Relaxed structures: Cu3Al with Au on 9 of 18 Cu sites and Zn on 3 of 6 Al sites

The cell and atoms relaxed within their starting symmetry. The learned potential PET-MAD chose the sites of any additives.

The crystal (Al3Au9Cu9Zn3), relaxed in r2SCAN:
24
Lattice="6.419 0.0543 -0.0913 3.0156 6.4571 0.0574 0.3845 1.4706 8.3675" pbc="T T T"
Au 5.768 1.535 0.101
Cu 6.807 6.123 0.415
Zn 4.147 5.926 0.841
Au 2.17 4.125 1.272
Au 5.749 3.895 1.629
Zn 3.797 2.117 1.893
Cu 1.065 1.934 2.375
Au 8.594 6.612 2.687
Au 5.73 6.368 2.943
Cu 3.783 4.506 3.379
Al 7.497 4.313 3.685
Cu 5.536 2.497 3.985
Au 2.816 2.299 4.456
Al 3.842 6.926 4.742
Cu 7.485 6.682 5.102
Au 5.478 4.844 5.397
Cu 2.746 4.675 5.763
Cu 7.208 2.897 5.939
Al 4.519 2.588 6.417
Cu 5.558 7.254 6.793
Au 9.249 7.047 7.015
Zn 7.212 5.299 7.393
Cu 4.522 5.06 7.841
Au 2.583 3.178 8.056
